Relaxed structures from a DFT study of the etch step *AlCl + *Cl → AlCl2(g) (the Al is an adatom, and takes Cl from the terrace) on NiAl(110) with 4.3 Cl per nm² on its terrace

They can include metastable forms and reference structures, such as a clean host or a free molecule. Learned potentials proposed many of the starting structures, and made any amorphous part.

A slab (Al33Cl5Ni32), relaxed in r2SCAN+rVV10 with the first 32 atoms held:
70
Lattice="11.4299 0 0 -5.7149 8.0822 0 0 0 22.5" pbc="T T F"
Al 1.429 0 6
Al 4.286 0 6
Al 7.144 0 6
Al 10.001 0 6
Ni 0 2.021 6
Ni 2.857 2.021 6
Ni 5.715 2.021 6
Ni 8.572 2.021 6
Al -1.429 4.041 6
Al 1.429 4.041 6
Al 4.286 4.041 6
Al 7.144 4.041 6
Ni -2.857 6.062 6
Ni 0 6.062 6
Ni 2.857 6.062 6
Ni 5.715 6.062 6
Ni 0 0 8.021
Ni 2.857 0 8.021
Ni 5.715 0 8.021
Ni 8.572 0 8.021
Al -1.429 2.021 8.021
Al 1.429 2.021 8.021
Al 4.286 2.021 8.021
Al 7.144 2.021 8.021
Ni -2.857 4.041 8.021
Ni 0 4.041 8.021
Ni 2.858 4.041 8.021
Ni 5.715 4.041 8.021
Al -4.286 6.062 8.021
Al -1.429 6.062 8.021
Al 1.429 6.062 8.021
Al 4.286 6.062 8.021
Al 4.289 0.001 10.027
Ni 0.007 1.993 9.992
Al -1.409 4.026 10.023
Al 1.406 4.039 9.999
Al 4.28 4.026 10.029
Al 7.154 4.004 10.022
Ni -0.005 6.072 9.999
Al -4.287 8.052 9.985
Al 4.281 8.055 10.025
Ni 2.856 2.008 10.052
Ni 5.694 2.022 10.125
Ni 8.597 2.001 10.074
Ni -2.855 6.035 10.056
Ni 2.866 6.045 10.07
Ni 5.697 6.034 10.109
Al 1.43 8.076 10.057
Ni 0.018 0.012 11.893
Ni -2.883 8.059 11.895
Ni 8.625 0.016 12.007
Al 1.405 2.003 12.002
Ni -2.793 4.043 11.956
Ni 0.042 4.04 12.04
Ni 2.789 4.023 11.969
Ni 5.692 4.034 11.956
Al 7.152 5.995 12.046
Al 1.383 6.104 12.02
Ni -0.051 8.066 12.008
Al 7.189 1.938 12.068
Al -1.352 2.048 12.07
Al -1.384 5.993 12.055
Al 4.204 2.081 12.176
Al 4.238 5.947 12.186
Cl 7.135 3.421 13.825
Al 1.49 4.031 13.878
Cl -4.223 7.331 13.878
Cl 4.837 0.873 14.021
Cl 3.654 7.19 14.038
Cl 1.536 4.004 15.96

A slab (Al33Cl5Ni32), relaxed in r2SCAN+rVV10 with the first 32 atoms held:
70
Lattice="11.4299 0 0 -5.7149 8.0822 0 0 0 22.5" pbc="T T F"
Al 1.429 0 6
Al 4.286 0 6
Al 7.144 0 6
Al 10.001 0 6
Ni 0 2.021 6
Ni 2.857 2.021 6
Ni 5.715 2.021 6
Ni 8.572 2.021 6
Al -1.429 4.041 6
Al 1.429 4.041 6
Al 4.286 4.041 6
Al 7.144 4.041 6
Ni -2.857 6.062 6
Ni 0 6.062 6
Ni 2.857 6.062 6
Ni 5.715 6.062 6
Ni 0 0 8.021
Ni 2.857 0 8.021
Ni 5.715 0 8.021
Ni 8.572 0 8.021
Al -1.429 2.021 8.021
Al 1.429 2.021 8.021
Al 4.286 2.021 8.021
Al 7.144 2.021 8.021
Ni -2.857 4.041 8.021
Ni 0 4.041 8.021
Ni 2.858 4.041 8.021
Ni 5.715 4.041 8.021
Al -4.286 6.062 8.021
Al -1.429 6.062 8.021
Al 1.429 6.062 8.021
Al 4.286 6.062 8.021
Ni 2.867 2.028 10.032
Ni 5.715 2.008 10.016
Al -1.454 4.005 10.012
Al 1.426 4.037 10.007
Al 4.316 4.034 10.004
Al 7.137 4.014 10.048
Ni -2.878 6.038 10.039
Al 1.415 8.041 10.045
Al -4.264 8.079 9.971
Al -1.423 8.057 10.034
Al 4.281 8.054 10.035
Ni 0.017 1.997 10.076
Ni 8.547 1.983 10.075
Ni -0.017 6.02 10.085
Ni 2.877 6.036 10.094
Ni 5.726 6.069 10.056
Ni -0.008 3.988 11.898
Ni -2.895 8.022 11.928
Ni -5.601 8.056 11.895
Ni 8.534 0.01 11.986
Al 4.303 1.941 12.025
Al 9.988 1.927 12.03
Ni 2.912 4.022 11.956
Ni 5.652 4.019 12.049
Ni 8.567 4.028 11.995
Ni -0.003 8.066 11.99
Al 7.081 2.02 12.097
Al 1.501 2.112 12.084
Al 7.129 5.94 12.087
Al 1.422 5.954 12.117
Al -1.459 6.064 12.078
Al 4.312 6.095 12.131
Cl 1.352 0.594 13.83
Cl -1.388 3.289 13.861
Al 4.182 3.945 13.885
Cl -0.025 6.716 13.961
Cl 3.473 7.22 14.048
Cl 4.131 3.833 15.965

A slab (Al33Cl5Ni32), relaxed in r2SCAN+rVV10 with the first 32 atoms held:
70
Lattice="11.4299 0 0 -5.7149 8.0822 0 0 0 22.5" pbc="T T F"
Al 1.429 0 6
Al 4.286 0 6
Al 7.144 0 6
Al 10.001 0 6
Ni 0 2.021 6
Ni 2.857 2.021 6
Ni 5.715 2.021 6
Ni 8.572 2.021 6
Al -1.429 4.041 6
Al 1.429 4.041 6
Al 4.286 4.041 6
Al 7.144 4.041 6
Ni -2.857 6.062 6
Ni 0 6.062 6
Ni 2.857 6.062 6
Ni 5.715 6.062 6
Ni 0 0 8.021
Ni 2.857 0 8.021
Ni 5.715 0 8.021
Ni 8.572 0 8.021
Al -1.429 2.021 8.021
Al 1.429 2.021 8.021
Al 4.286 2.021 8.021
Al 7.144 2.021 8.021
Ni -2.857 4.041 8.021
Ni 0 4.041 8.021
Ni 2.858 4.041 8.021
Ni 5.715 4.041 8.021
Al -4.286 6.062 8.021
Al -1.429 6.062 8.021
Al 1.429 6.062 8.021
Al 4.286 6.062 8.021
Ni 0.009 1.998 9.999
Ni 8.591 2.004 10.042
Al -1.403 4.04 10.005
Al 1.418 4.034 10.011
Al 4.276 4.015 10.04
Al 7.149 4.017 10.005
Ni 0.008 6.07 10.031
Al -4.299 8.056 10.017
Al -1.426 8.081 10.04
Al 1.424 8.074 10.047
Al 4.281 8.056 9.983
Ni 2.852 2.004 10.068
Ni 5.699 2.022 10.127
Ni -2.844 6.039 10.067
Ni 2.865 6.047 10.061
Ni 5.682 6.03 10.088
Ni 2.822 0 11.915
Ni 11.352 0.012 11.916
Ni -2.798 4.024 11.889
Ni 8.631 0.016 11.951
Al -1.367 2.089 12.03
Ni 0.032 4.048 12.022
Ni 2.779 4.025 12.006
Ni 5.734 4.043 11.953
Al 7.141 6.058 12.035
Ni -0.018 8.068 12.01
Al 7.2 1.938 12.069
Al 1.395 1.963 12.055
Al 4.247 5.911 12.147
Al -1.399 6.004 12.113
Al 1.41 6.117 12.058
Al 4.212 2.08 12.192
Cl 7.173 3.466 13.796
Cl 4.385 7.473 13.85
Al 1.432 4.042 13.888
Cl -3.147 6.773 13.94
Cl 5.013 0.965 14.03
Cl 1.443 4.051 15.973

A slab (Al32Cl3Ni32), relaxed in r2SCAN+rVV10 with the first 32 atoms held:
67
Lattice="11.4299 0 0 -5.7149 8.0822 0 0 0 22.5" pbc="T T F"
Al 1.429 0 6
Al 4.286 0 6
Al 7.144 0 6
Al 10.001 0 6
Ni 0 2.021 6
Ni 2.857 2.021 6
Ni 5.715 2.021 6
Ni 8.572 2.021 6
Al -1.429 4.041 6
Al 1.429 4.041 6
Al 4.286 4.041 6
Al 7.144 4.041 6
Ni -2.857 6.062 6
Ni 0 6.062 6
Ni 2.857 6.062 6
Ni 5.715 6.062 6
Ni 0 0 8.021
Ni 2.857 0 8.021
Ni 5.715 0 8.021
Ni 8.572 0 8.021
Al -1.429 2.021 8.021
Al 1.429 2.021 8.021
Al 4.286 2.021 8.021
Al 7.144 2.021 8.021
Ni -2.857 4.041 8.021
Ni 0 4.041 8.021
Ni 2.858 4.041 8.021
Ni 5.715 4.041 8.021
Al -4.286 6.062 8.021
Al -1.429 6.062 8.021
Al 1.429 6.062 8.021
Al 4.286 6.062 8.021
Ni 0.007 2.02 9.981
Ni 8.592 2.017 10.024
Al -1.408 4.043 10.018
Al 1.429 4.042 10.015
Al 7.142 4.024 10.009
Ni 5.696 6.038 10.029
Ni 0.014 6.084 10.047
Ni 2.859 6.058 10.008
Al -4.3 8.074 10.009
Al 1.426 8.074 10.041
Al 4.285 8.072 9.984
Ni 2.852 2 10.057
Ni 5.703 2.019 10.116
Al 4.278 4.034 10.051
Ni -2.859 6.047 10.077
Al -1.429 8.078 10.055
Ni 2.773 0.039 11.914
Ni -2.807 4.017 11.886
Ni 2.808 4.044 11.944
Ni 0.028 4.051 11.94
Ni 2.928 8.07 11.912
Ni 5.647 8.077 11.888
Ni 5.719 4.072 11.958
Ni 0.024 8.041 12
Al 7.216 1.927 12.068
Al -1.373 2.016 12.102
Al 1.382 2.037 12.123
Al -1.414 6.011 12.122
Al 1.457 6.063 12.148
Al 7.097 6.101 12.06
Al 4.228 2.079 12.168
Al 4.263 6.042 12.15
Cl 7.185 3.483 13.781
Cl -2.987 6.737 13.921
Cl 5.059 0.98 14.006

A slab (Al32Cl3Ni32), relaxed in r2SCAN+rVV10 with the first 32 atoms held:
67
Lattice="11.4299 0 0 -5.7149 8.0822 0 0 0 22.5" pbc="T T F"
Al 1.429 0 6
Al 4.286 0 6
Al 7.144 0 6
Al 10.001 0 6
Ni 0 2.021 6
Ni 2.857 2.021 6
Ni 5.715 2.021 6
Ni 8.572 2.021 6
Al -1.429 4.041 6
Al 1.429 4.041 6
Al 4.286 4.041 6
Al 7.144 4.041 6
Ni -2.857 6.062 6
Ni 0 6.062 6
Ni 2.857 6.062 6
Ni 5.715 6.062 6
Ni 0 0 8.021
Ni 2.857 0 8.021
Ni 5.715 0 8.021
Ni 8.572 0 8.021
Al -1.429 2.021 8.021
Al 1.429 2.021 8.021
Al 4.286 2.021 8.021
Al 7.144 2.021 8.021
Ni -2.857 4.041 8.021
Ni 0 4.041 8.021
Ni 2.858 4.041 8.021
Ni 5.715 4.041 8.021
Al -4.286 6.062 8.021
Al -1.429 6.062 8.021
Al 1.429 6.062 8.021
Al 4.286 6.062 8.021
Ni 0.002 1.998 10.029
Ni 2.868 2.009 10.031
Ni 5.706 2.009 10.032
Ni 8.57 1.998 10.029
Al -1.429 4.019 9.993
Al 1.435 4.018 10.028
Al 4.286 4.04 10.014
Al 7.138 4.018 10.029
Ni -2.861 6.053 10.024
Ni 0.004 6.053 10.023
Al -4.278 8.072 10.024
Al 1.42 8.072 10.024
Al 10.001 0.005 10.057
Ni 2.838 6.053 10.079
Ni 5.734 6.054 10.079
Al -1.428 8.062 10.058
Ni -2.801 4.007 11.92
Ni -0.056 4.007 11.921
Ni 0.038 0.029 11.983
Ni 8.533 0.029 11.983
Ni 2.88 4 11.971
Ni 5.691 3.999 11.973
Al 4.286 6.154 12.025
Ni -2.868 8.077 11.988
Ni 0.013 8.077 11.99
Al 4.286 1.928 12.07
Al 10.001 1.999 12.145
Al 1.421 2.091 12.067
Al 7.151 2.092 12.067
Al 1.374 5.924 12.075
Al 7.199 5.924 12.075
Al -1.429 6.019 12.073
Cl 4.287 4.77 13.849
Cl -4.365 7.383 13.856
Cl 1.51 7.384 13.857

A slab (Al32Cl3Ni32), relaxed in r2SCAN+rVV10 with the first 32 atoms held:
67
Lattice="11.4299 0 0 -5.7149 8.0822 0 0 0 22.5" pbc="T T F"
Al 1.429 0 6
Al 4.286 0 6
Al 7.144 0 6
Al 10.001 0 6
Ni 0 2.021 6
Ni 2.857 2.021 6
Ni 5.715 2.021 6
Ni 8.572 2.021 6
Al -1.429 4.041 6
Al 1.429 4.041 6
Al 4.286 4.041 6
Al 7.144 4.041 6
Ni -2.857 6.062 6
Ni 0 6.062 6
Ni 2.857 6.062 6
Ni 5.715 6.062 6
Ni 0 0 8.021
Ni 2.857 0 8.021
Ni 5.715 0 8.021
Ni 8.572 0 8.021
Al -1.429 2.021 8.021
Al 1.429 2.021 8.021
Al 4.286 2.021 8.021
Al 7.144 2.021 8.021
Ni -2.857 4.041 8.021
Ni 0 4.041 8.021
Ni 2.858 4.041 8.021
Ni 5.715 4.041 8.021
Al -4.286 6.062 8.021
Al -1.429 6.062 8.021
Al 1.429 6.062 8.021
Al 4.286 6.062 8.021
Al 4.302 0.002 9.994
Ni -0.004 1.998 10.01
Ni 2.856 2.006 10.024
Ni 8.578 2.015 10.034
Al -1.428 4.024 10.033
Al 1.411 4.034 10.003
Al 7.156 4.026 10.021
Al 4.281 4.052 10.023
Ni -0.004 6.064 10.018
Ni 2.831 6.055 9.995
Al 1.423 8.066 10.031
Al 4.304 8.061 10.041
Ni 5.715 2.02 10.092
Ni 5.736 6.043 10.097
Ni -2.851 6.069 10.067
Al -4.292 8.072 10.063
Ni 0.023 4.016 11.941
Ni 2.791 4.047 11.914
Ni 5.708 4.055 11.935
Ni 2.866 8.049 11.922
Ni -2.758 8.067 11.915
Ni 11.398 0.007 12.024
Ni -2.837 4.036 11.97
Ni -0.002 8.035 11.959
Al 7.187 1.906 12.086
Al -1.406 2 12.103
Al 1.405 2.04 12.062
Al 4.234 2.14 12.071
Al -1.39 5.96 12.069
Al 4.214 6.018 12.082
Al -4.254 6.081 12.12
Al 1.428 6.051 12.153
Cl 4.251 0.644 13.828
Cl 7.055 3.385 13.844
Cl 6.426 6.991 14.061

A slab (Al32Cl3Ni32), relaxed in r2SCAN+rVV10 with the first 32 atoms held:
67
Lattice="11.4299 0 0 -5.7149 8.0822 0 0 0 22.5" pbc="T T F"
Al 1.429 0 6
Al 4.286 0 6
Al 7.144 0 6
Al 10.001 0 6
Ni 0 2.021 6
Ni 2.857 2.021 6
Ni 5.715 2.021 6
Ni 8.572 2.021 6
Al -1.429 4.041 6
Al 1.429 4.041 6
Al 4.286 4.041 6
Al 7.144 4.041 6
Ni -2.857 6.062 6
Ni 0 6.062 6
Ni 2.857 6.062 6
Ni 5.715 6.062 6
Ni 0 0 8.021
Ni 2.857 0 8.021
Ni 5.715 0 8.021
Ni 8.572 0 8.021
Al -1.429 2.021 8.021
Al 1.429 2.021 8.021
Al 4.286 2.021 8.021
Al 7.144 2.021 8.021
Ni -2.857 4.041 8.021
Ni 0 4.041 8.021
Ni 2.858 4.041 8.021
Ni 5.715 4.041 8.021
Al -4.286 6.062 8.021
Al -1.429 6.062 8.021
Al 1.429 6.062 8.021
Al 4.286 6.062 8.021
Al 4.268 0.021 10.041
Al 7.15 0.016 10.031
Ni 5.741 2.028 9.994
Ni 8.576 2.018 10.019
Al 4.291 4.03 10.023
Al 7.162 4.048 10.003
Al -1.429 4.057 10.034
Al 1.418 4.055 10.021
Ni -2.854 6.084 10.01
Ni -0.004 6.067 10.033
Ni 5.715 6.076 10.023
Al 4.27 8.08 9.994
Al 1.434 0.009 10.064
Ni -0.006 2.013 10.067
Ni 2.837 2.039 10.097
Ni 2.858 6.063 10.092
Ni 5.708 0.034 11.923
Ni 11.329 0.015 11.917
Ni 2.865 4.026 11.935
Ni 5.781 4.035 11.914
Ni 8.549 4.067 11.941
Ni 8.573 0.047 11.959
Ni -0.018 4.047 11.971
Ni -2.824 8.073 12.023
Al 1.396 2 12.119
Al -1.467 2.123 12.069
Al 4.359 2.064 12.082
Al 4.338 5.942 12.071
Al -4.264 6.041 12.061
Al -1.451 6.082 12.102
Al 1.386 6.176 12.086
Al 7.144 2.031 12.154
Cl 1.518 4.695 13.843
Cl 4.317 7.439 13.829
Cl 2.153 1.089 14.06

A slab (Al32Cl3Ni32), relaxed in r2SCAN+rVV10 with the first 32 atoms held:
67
Lattice="11.4299 0 0 -5.7149 8.0822 0 0 0 22.5" pbc="T T F"
Al 1.429 0 6
Al 4.286 0 6
Al 7.144 0 6
Al 10.001 0 6
Ni 0 2.021 6
Ni 2.857 2.021 6
Ni 5.715 2.021 6
Ni 8.572 2.021 6
Al -1.429 4.041 6
Al 1.429 4.041 6
Al 4.286 4.041 6
Al 7.144 4.041 6
Ni -2.857 6.062 6
Ni 0 6.062 6
Ni 2.857 6.062 6
Ni 5.715 6.062 6
Ni 0 0 8.021
Ni 2.857 0 8.021
Ni 5.715 0 8.021
Ni 8.572 0 8.021
Al -1.429 2.021 8.021
Al 1.429 2.021 8.021
Al 4.286 2.021 8.021
Al 7.144 2.021 8.021
Ni -2.857 4.041 8.021
Ni 0 4.041 8.021
Ni 2.858 4.041 8.021
Ni 5.715 4.041 8.021
Al -4.286 6.062 8.021
Al -1.429 6.062 8.021
Al 1.429 6.062 8.021
Al 4.286 6.062 8.021
Ni 5.703 2.002 10.048
Ni 8.558 2.005 9.985
Al -1.412 4.019 10.039
Al 4.297 4.013 9.996
Al 7.137 4.009 10.03
Ni -2.871 6.045 10.048
Ni 0.012 6.029 10.025
Ni 2.849 6.016 10.005
Al -1.428 8.04 10.038
Al -4.286 8.055 10.015
Al 1.43 8.059 10.007
Al 4.277 8.068 10.016
Ni 0.003 1.99 10.078
Ni 2.876 1.996 10.099
Al 1.423 4.011 10.062
Ni 5.728 6.037 10.058
Ni 8.578 3.993 11.921
Ni 2.943 4.095 11.925
Ni 0.046 8.032 11.932
Ni 2.823 8.062 11.928
Ni 5.688 8.07 11.924
Ni -0.038 4.039 12.019
Ni 5.71 4.022 11.955
Al 4.255 6.126 12.023
Ni -2.865 8.057 11.965
Al 4.323 1.863 12.128
Al 1.428 2.019 12.077
Al 7.17 1.981 12.118
Al 9.935 1.964 12.08
Al 7.156 5.923 12.127
Al -1.406 6.031 12.097
Al 1.438 6.059 12.105
Cl 4.197 3.42 13.831
Cl -4.276 7.459 13.847
Cl 0.642 2.886 14.031

A slab (Al32Cl3Ni32), relaxed in r2SCAN+rVV10 with the first 32 atoms held:
67
Lattice="11.4299 0 0 -5.7149 8.0822 0 0 0 22.5" pbc="T T F"
Al 1.429 0 6
Al 4.286 0 6
Al 7.144 0 6
Al 10.001 0 6
Ni 0 2.021 6
Ni 2.857 2.021 6
Ni 5.715 2.021 6
Ni 8.572 2.021 6
Al -1.429 4.041 6
Al 1.429 4.041 6
Al 4.286 4.041 6
Al 7.144 4.041 6
Ni -2.857 6.062 6
Ni 0 6.062 6
Ni 2.857 6.062 6
Ni 5.715 6.062 6
Ni 0 0 8.021
Ni 2.857 0 8.021
Ni 5.715 0 8.021
Ni 8.572 0 8.021
Al -1.429 2.021 8.021
Al 1.429 2.021 8.021
Al 4.286 2.021 8.021
Al 7.144 2.021 8.021
Ni -2.857 4.041 8.021
Ni 0 4.041 8.021
Ni 2.858 4.041 8.021
Ni 5.715 4.041 8.021
Al -4.286 6.062 8.021
Al -1.429 6.062 8.021
Al 1.429 6.062 8.021
Al 4.286 6.062 8.021
Al 1.445 0.021 10.039
Al 7.155 0.028 9.996
Al 9.994 0.032 10.03
Ni -0.014 2.036 9.985
Ni 8.561 2.039 10.049
Al -1.428 4.063 10.007
Al 1.42 4.055 10.016
Al 4.286 4.067 10.015
Al 7.144 4.082 10.039
Ni -2.846 6.093 10.025
Ni -0.008 6.107 10.005
Ni 5.701 6.077 10.047
Al 4.28 0.028 10.063
Ni 5.733 2.044 10.098
Ni 2.861 2.05 10.078
Ni 2.871 6.085 10.058
Ni 0.006 0.048 11.922
Ni -2.812 4.09 11.932
Ni -0.033 4.06 11.928
Ni 2.831 4.052 11.925
Ni 0.086 8.028 11.925
Ni 2.82 0.001 12.02
Ni 8.568 0.019 11.954
Ni 5.706 4.065 11.966
Al 1.397 5.997 12.023
Al 4.285 2.021 12.078
Al -1.402 2.06 12.118
Al 1.364 2.076 12.08
Al 7.18 2.178 12.128
Al -4.264 6.092 12.097
Al -1.419 6.063 12.105
Al 4.299 6.2 12.127
Cl 7.057 0.62 13.831
Cl 4.291 4.663 13.847
Cl 3.5 1.153 14.031

A slab (Al33Cl5Ni32), relaxed in r2SCAN+rVV10 with the first 32 atoms held:
70
Lattice="11.4299 0 0 -5.7149 8.0822 0 0 0 22.5" pbc="T T F"
Al 1.429 0 6
Al 4.286 0 6
Al 7.144 0 6
Al 10.001 0 6
Ni 0 2.021 6
Ni 2.857 2.021 6
Ni 5.715 2.021 6
Ni 8.572 2.021 6
Al -1.429 4.041 6
Al 1.429 4.041 6
Al 4.286 4.041 6
Al 7.144 4.041 6
Ni -2.857 6.062 6
Ni 0 6.062 6
Ni 2.857 6.062 6
Ni 5.715 6.062 6
Ni 0 0 8.021
Ni 2.857 0 8.021
Ni 5.715 0 8.021
Ni 8.572 0 8.021
Al -1.429 2.021 8.021
Al 1.429 2.021 8.021
Al 4.286 2.021 8.021
Al 7.144 2.021 8.021
Ni -2.857 4.041 8.021
Ni 0 4.041 8.021
Ni 2.858 4.041 8.021
Ni 5.715 4.041 8.021
Al -4.286 6.062 8.021
Al -1.429 6.062 8.021
Al 1.429 6.062 8.021
Al 4.286 6.062 8.021
Ni 5.719 2.015 10.04
Ni 8.568 2.014 10.041
Al -1.433 4.016 10.031
Al 1.429 4.022 9.976
Al 4.29 4.016 10.03
Al 7.144 4.041 10.018
Ni -0.007 6.041 10.032
Ni 2.864 6.041 10.032
Al -1.416 8.074 10.005
Al 1.429 8.073 10.047
Al 4.274 8.074 10.005
Ni 0.014 2.006 10.069
Ni 2.843 2.006 10.069
Ni -2.829 6.048 10.084
Ni 5.686 6.048 10.084
Al -4.286 8.077 10.052
Ni 2.934 0.002 11.956
Ni 5.688 0.011 11.98
Ni 8.6 0.012 11.981
Ni 11.354 0.002 11.956
Ni 0.102 4.014 11.961
Ni 2.756 4.014 11.962
Ni 5.739 3.998 11.982
Ni 8.547 3.998 11.983
Al 1.429 6.097 12.018
Al -4.287 6.153 12.015
Al 7.143 1.931 12.073
Al -1.416 2.106 12.071
Al 4.274 2.105 12.071
Al -1.363 5.91 12.09
Al 4.221 5.911 12.09
Al 1.429 1.903 12.207
Cl 7.142 4.779 13.842
Cl -1.514 7.406 13.84
Cl 4.372 7.406 13.84
Al 1.429 4.047 13.974
Cl 1.429 2.016 14.835
Cl 1.429 5.499 15.509

A slab (Al33Cl5Ni32), relaxed in r2SCAN+rVV10 with the first 32 atoms held:
70
Lattice="11.4299 0 0 -5.7149 8.0822 0 0 0 22.5" pbc="T T F"
Al 1.429 0 6
Al 4.286 0 6
Al 7.144 0 6
Al 10.001 0 6
Ni 0 2.021 6
Ni 2.857 2.021 6
Ni 5.715 2.021 6
Ni 8.572 2.021 6
Al -1.429 4.041 6
Al 1.429 4.041 6
Al 4.286 4.041 6
Al 7.144 4.041 6
Ni -2.857 6.062 6
Ni 0 6.062 6
Ni 2.857 6.062 6
Ni 5.715 6.062 6
Ni 0 0 8.021
Ni 2.857 0 8.021
Ni 5.715 0 8.021
Ni 8.572 0 8.021
Al -1.429 2.021 8.021
Al 1.429 2.021 8.021
Al 4.286 2.021 8.021
Al 7.144 2.021 8.021
Ni -2.857 4.041 8.021
Ni 0 4.041 8.021
Ni 2.858 4.041 8.021
Ni 5.715 4.041 8.021
Al -4.286 6.062 8.021
Al -1.429 6.062 8.021
Al 1.429 6.062 8.021
Al 4.286 6.062 8.021
Al 7.132 0.005 10.003
Ni 2.859 2.004 10.001
Ni 5.707 2.025 10.046
Al -1.414 4.017 10.017
Al 1.425 4.026 10.019
Al 4.267 4.038 9.979
Al 7.149 4.029 10.039
Ni 0.017 6.048 10.015
Al -4.274 8.048 10.003
Al -1.427 8.061 10.041
Ni 0.009 1.992 10.055
Ni 8.568 2.014 10.109
Ni -2.872 6.028 10.08
Ni 5.712 6.038 10.098
Ni 2.855 6.059 10.056
Al 4.288 8.058 10.059
Ni 0.084 0.003 11.963
Al 4.254 1.939 12.045
Al 1.484 2.079 12.033
Ni -2.8 4.037 11.982
Ni 0.014 4.031 11.969
Ni 2.921 4.009 11.962
Ni 5.581 4.021 11.96
Al -1.392 6.096 12.031
Ni 0.027 8.033 11.974
Ni 2.777 8.05 11.956
Ni -2.873 8.065 11.967
Al 10.041 1.883 12.074
Al 7.074 2.141 12.091
Al 1.435 5.945 12.064
Al 7.123 5.887 12.142
Al 4.249 6.125 12.166
Cl 7.217 0.647 13.837
Cl -4.274 7.465 13.838
Cl -1.516 3.297 13.871
Al 4.281 4.007 13.978
Cl 4.149 6.038 14.815
Cl 4.321 2.581 15.537

A slab (Al33Cl5Ni32), relaxed in r2SCAN+rVV10 with the first 32 atoms held:
70
Lattice="11.4299 0 0 -5.7149 8.0822 0 0 0 22.5" pbc="T T F"
Al 1.429 0 6
Al 4.286 0 6
Al 7.144 0 6
Al 10.001 0 6
Ni 0 2.021 6
Ni 2.857 2.021 6
Ni 5.715 2.021 6
Ni 8.572 2.021 6
Al -1.429 4.041 6
Al 1.429 4.041 6
Al 4.286 4.041 6
Al 7.144 4.041 6
Ni -2.857 6.062 6
Ni 0 6.062 6
Ni 2.857 6.062 6
Ni 5.715 6.062 6
Ni 0 0 8.021
Ni 2.857 0 8.021
Ni 5.715 0 8.021
Ni 8.572 0 8.021
Al -1.429 2.021 8.021
Al 1.429 2.021 8.021
Al 4.286 2.021 8.021
Al 7.144 2.021 8.021
Ni -2.857 4.041 8.021
Ni 0 4.041 8.021
Ni 2.858 4.041 8.021
Ni 5.715 4.041 8.021
Al -4.286 6.062 8.021
Al -1.429 6.062 8.021
Al 1.429 6.062 8.021
Al 4.286 6.062 8.021
Ni 0.034 1.989 10.046
Ni 2.824 1.989 10.045
Al -1.433 3.991 10.03
Al 1.429 4.021 9.977
Al 4.29 3.991 10.029
Al 7.144 3.999 10.013
Al -4.286 8.039 10.048
Al -1.435 8.054 10.004
Al 4.292 8.054 10.004
Ni 5.729 1.979 10.079
Ni 8.558 1.98 10.078
Ni -2.822 6.014 10.055
Ni -0.029 6.025 10.054
Ni 2.887 6.025 10.053
Ni 5.68 6.013 10.055
Al 1.429 8.036 10.053
Al -1.38 2.059 12.03
Al 4.237 2.058 12.029
Ni 0.101 3.984 11.962
Ni 2.757 3.983 11.962
Ni 5.737 4.001 11.973
Ni 8.549 4.001 11.974
Al -4.286 6.063 11.985
Al 1.429 6.064 12.017
Ni -2.818 8.033 11.96
Ni 5.676 8.033 11.96
Ni -0.06 8.051 11.974
Ni 2.917 8.051 11.975
Al 7.144 1.847 12.128
Al -1.402 5.865 12.143
Al 4.259 5.866 12.142
Al 1.429 1.875 12.202
Cl -1.437 7.429 13.849
Cl 4.302 7.425 13.85
Cl 7.135 3.348 13.873
Al 1.428 4.016 13.979
Cl 1.427 2.015 14.882
Cl 1.43 5.512 15.474
